Relaxed structures: P21/c Mg3P2O8(011) on Pca21 ZrO2(210)

1 cell of Mg3P2O8(011) on 1 of ZrO2(210), with [100] along [001]; the film is strained by +4.5% and −1.0% in the plane and −0.9% along its normal. The learned potential PET-MAD placed the film on the substrate, for up to three pairs of terminations. DFT then relaxed up to 6 Å on each side of the interface, with the rest of the substrate held and the rest of the film rigid, and the same atoms of each slab alone.

The interface (24 Mg, 128 O, 16 P and 32 Zr atoms), relaxed in r2SCAN+rVV10:
200
Lattice="5.0854 0 0 0 11.4182 0 0 0 56" pbc="T T F"
O 1.183 0.812 7.241
O 0.908 6.383 7.258
Zr 0.156 10.696 7.912
O 1.365 9.082 8.049
Zr 2.077 5.038 8.075
O 0.933 3.413 8.228
O 3.963 8.962 8.226
O 3.45 3.358 8.322
O 3.495 0.03 8.633
Zr 2.285 1.734 8.676
Zr 0.126 7.461 8.781
O 3.485 6.183 8.969
Zr 2.652 9.583 9.654
O 0.963 10.987 9.73
O 0.988 5.552 9.785
Zr 4.877 3.674 9.926
O 1.147 2.076 10.365
O 1.335 8.084 10.479
O 3.71 1.989 10.58
O 3.888 8.02 10.677
O 3.226 4.455 10.989
Zr 2.62 6.39 11.017
Zr 5.037 0.492 11.323
O 3.323 10.703 11.29
O 0.657 3.892 12.016
Zr 2.471 2.771 12.091
Zr 0.025 8.291 12.358
O 0.736 10.186 12.362
O 1.272 6.563 12.671
O 3.814 6.478 12.834
O 1.272 1.2 12.851
O 3.814 1.115 13.014
O 3.252 8.909 13.297
Zr 2.551 10.823 13.323
O 3.252 3.834 13.627
Zr 0.008 4.964 13.611
Zr 2.551 7.206 14.412
O 0.709 8.336 14.396
Zr 0.008 1.347 14.7
O 0.709 3.261 14.726
O 1.272 11.055 15.009
O 1.272 5.692 15.189
O 3.814 10.97 15.173
O 3.814 5.607 15.352
O 3.252 1.983 15.635
Zr 2.551 3.897 15.661
Zr 0.008 9.456 15.949
O 3.252 8.326 15.965
O 0.709 1.41 16.735
Zr 2.551 0.28 16.75
Zr 0.008 5.839 17.038
O 0.709 7.753 17.064
O 1.272 4.129 17.347
O 3.814 4.044 17.511
O 1.272 10.184 17.527
O 3.814 10.099 17.691
O 3.252 6.475 17.973
Zr 2.551 8.389 18
O 3.252 1.4 18.303
Zr 0.008 2.53 18.287
Zr 2.551 4.772 19.089
O 0.709 5.902 19.073
O 0.709 0.827 19.403
Zr 0.008 10.331 19.376
O 1.272 8.621 19.685
O 3.814 8.536 19.849
O 1.272 3.258 19.865
O 3.818 3.158 20.071
Zr 2.557 1.445 20.348
O 3.243 10.969 20.294
Zr 5.053 6.999 20.616
O 3.234 5.84 20.679
Zr 2.515 9.278 21.407
O 0.678 10.397 21.437
Zr 0.091 3.337 21.695
O 0.713 5.28 21.701
O 1.329 1.679 22.018
O 1.212 7.766 22.164
O 3.868 1.649 22.258
O 3.751 7.697 22.321
Zr 2.429 6.033 22.725
O 3.22 10.411 22.947
Zr 0.02 0.116 23.048
O 3.565 4.129 22.952
O 1.017 3.527 23.721
Zr 2.693 2.258 23.925
Zr 4.925 7.942 24.017
O 0.669 9.815 24.208
O 1.016 6.276 24.26
O 3.554 6.251 24.443
O 1.336 0.844 24.484
Zr 4.762 4.704 24.649
O 3.84 0.637 24.758
O 3.168 8.702 24.915
Zr 2.518 10.556 24.924
O 3.634 3.23 25.542
O 5.056 7.668 26.233
Mg 3.072 7.933 26.652
O 0.03 5.132 26.789
P 0.305 6.589 27.27
O 2.58 9.825 27.282
Mg 4.366 3.32 27.389
O 1.8 6.709 27.545
O 0.904 2.428 28.44
O 4.413 6.926 28.405
O 3.383 1.774 28.467
O 2.82 4.139 28.481
P 2.568 9.945 28.831
P 2.315 2.77 28.976
Mg 4.992 0.721 29.141
Mg 2.719 6.126 29.157
O 4.002 10.311 29.301
O 1.517 10.959 29.319
O 2.138 8.614 29.488
O 1.029 5.634 30.185
Mg 0.372 9.242 30.259
O 2.292 2.776 30.529
O 3.636 5.622 30.866
O 4.887 0.993 31.116
P 5.059 6.083 31.21
O 5.035 7.62 31.383
Mg 2.124 4.537 31.577
Mg 3.204 1.737 31.987
O 0.312 10.129 32.171
P 0.324 0.242 32.371
O 0.443 5.351 32.484
O 1.748 0.643 32.758
O 2.97 3.46 32.985
Mg 4.831 8.54 33.177
O 4.388 0.683 33.434
O 3.105 9.37 33.936
O 3.7 6.995 34.06
O 1.24 7.62 34.085
Mg 2.813 0.074 34.526
P 2.972 3.553 34.52
Mg 0.268 5.787 34.526
P 2.648 8.018 34.532
O 4.38 3.95 34.968
O 1.919 4.575 34.99
O 2.512 2.2 35.112
O 1.237 10.887 35.62
Mg 0.79 3.032 35.874
O 2.652 8.113 36.067
O 3.877 10.922 36.29
O 0.093 6.224 36.569
P 0.214 11.33 36.681
O 0.218 1.444 36.877
Mg 2.419 9.836 37.065
Mg 3.485 6.994 37.458
O 0.594 3.967 37.641
P 0.605 5.499 37.841
O 0.725 10.608 37.954
O 2.03 5.899 38.228
O 3.252 8.717 38.455
Mg 0.028 2.379 38.647
O 4.67 5.94 38.905
O 3.387 3.209 39.407
O 3.981 0.834 39.53
O 1.522 1.459 39.556
P 2.93 1.857 40.003
Mg 3.095 5.331 39.996
P 3.254 8.81 39.99
Mg 0.55 11.044 39.996
O 4.662 9.207 40.438
O 2.201 9.832 40.46
O 2.794 7.457 40.582
O 1.519 4.726 41.09
Mg 1.072 8.289 41.344
O 2.934 1.952 41.538
O 4.159 4.761 41.76
O 0.375 0.062 42.04
P 0.495 5.168 42.151
O 0.5 6.701 42.348
Mg 2.701 3.675 42.535
Mg 3.782 0.849 42.951
O 0.852 9.22 43.126
P 0.89 10.751 43.312
O 1 4.414 43.407
O 2.328 11.143 43.669
O 3.545 2.615 43.96
Mg 0.341 7.615 44.199
O 4.966 11.227 44.38
O 3.673 8.367 44.913
O 4.308 6.027 45.139
O 1.834 6.604 45.087
Mg 0.813 4.811 45.348
Mg 3.373 10.505 45.447
P 3.465 2.64 45.503
P 3.229 7.043 45.612
O 3.056 1.245 46.001
O 4.838 3.091 46.037
O 2.318 3.56 45.978
O 1.708 9.947 46.409
Mg 1.218 1.87 46.624
O 3.171 7.177 47.123
O 4.366 9.982 47.198
P 0.737 10.382 47.567
O 0.76 0.475 47.763
Mg 2.865 8.921 47.854
O 1.262 9.585 48.764

The strained slab of P21/c Mg3P2O8(011) alone (24 Mg, 64 O and 16 P atoms), relaxed in r2SCAN+rVV10:
104
Lattice="5.0854 0 0 0 11.4182 0 0 0 38.4" pbc="T T F"
O 4.655 7.249 7.692
Mg 3.047 7.919 8.591
O 0.063 4.95 8.7
P 0.093 6.46 8.893
O 1.55 6.853 9.257
O 2.728 9.661 9.332
Mg 4.689 3.546 9.829
O 4.213 6.904 10.053
O 1.069 2.328 10.421
O 3.586 1.856 10.474
O 2.849 4.173 10.452
P 2.67 9.792 10.842
P 2.443 2.778 10.953
Mg 2.542 6.331 11.009
Mg 0.006 0.607 11.108
O 1.589 10.804 11.313
O 4.062 10.232 11.371
O 2.224 8.465 11.535
O 0.946 5.6 12.078
Mg 0.47 9.217 12.255
O 2.37 2.802 12.496
O 3.585 5.688 12.786
O 4.912 1.004 13.051
P 5.022 6.082 13.146
O 5.059 7.614 13.329
Mg 2.131 4.569 13.51
Mg 3.209 1.743 13.925
O 0.318 10.134 14.109
P 0.329 0.248 14.309
O 0.449 5.357 14.422
O 1.754 0.648 14.696
O 2.976 3.466 14.923
Mg 4.837 8.546 15.115
O 4.394 0.689 15.373
O 3.111 9.376 15.874
O 3.705 7.001 15.998
O 1.246 7.626 16.023
Mg 2.818 0.08 16.464
P 2.978 3.559 16.458
Mg 0.274 5.793 16.464
P 2.654 8.024 16.471
O 4.385 3.956 16.906
O 1.925 4.581 16.928
O 2.518 2.206 17.05
O 1.243 10.893 17.558
Mg 0.796 3.037 17.812
O 2.658 8.119 18.006
O 3.883 10.928 18.228
O 0.099 6.229 18.507
P 0.219 11.335 18.619
O 0.224 1.45 18.815
Mg 2.425 9.842 19.003
Mg 3.491 7 19.396
O 0.6 3.973 19.579
P 0.611 5.505 19.779
O 0.731 10.614 19.892
O 2.036 5.905 20.166
O 3.257 8.723 20.393
Mg 0.033 2.385 20.585
O 4.676 5.946 20.843
O 3.393 3.215 21.345
O 3.987 0.84 21.468
O 1.528 1.465 21.494
P 2.935 1.863 21.941
Mg 3.1 5.337 21.934
P 3.26 8.816 21.928
Mg 0.556 11.05 21.934
O 4.667 9.213 22.376
O 2.207 9.838 22.398
O 2.799 7.463 22.52
O 1.525 4.732 23.029
Mg 1.077 8.294 23.282
O 2.94 1.958 23.476
O 4.165 4.767 23.698
O 0.381 0.068 23.978
P 0.501 5.174 24.089
O 0.506 6.707 24.286
Mg 2.707 3.681 24.473
Mg 3.788 0.855 24.889
O 0.858 9.225 25.064
P 0.896 10.757 25.25
O 1.006 4.42 25.345
O 2.333 11.149 25.608
O 3.551 2.621 25.899
Mg 0.346 7.621 26.137
O 4.972 11.233 26.318
O 3.679 8.373 26.851
O 1.84 6.609 27.024
O 4.313 6.033 27.078
Mg 0.818 4.817 27.286
P 3.47 2.646 27.441
Mg 3.379 10.511 27.385
P 3.234 7.049 27.551
O 3.062 1.251 27.939
O 2.324 3.566 27.917
O 4.844 3.097 27.975
O 1.714 9.952 28.347
Mg 1.224 1.876 28.562
O 3.177 7.183 29.061
O 4.372 9.988 29.136
P 0.742 10.388 29.505
O 0.766 0.481 29.701
Mg 2.87 8.927 29.792
O 1.267 9.591 30.702
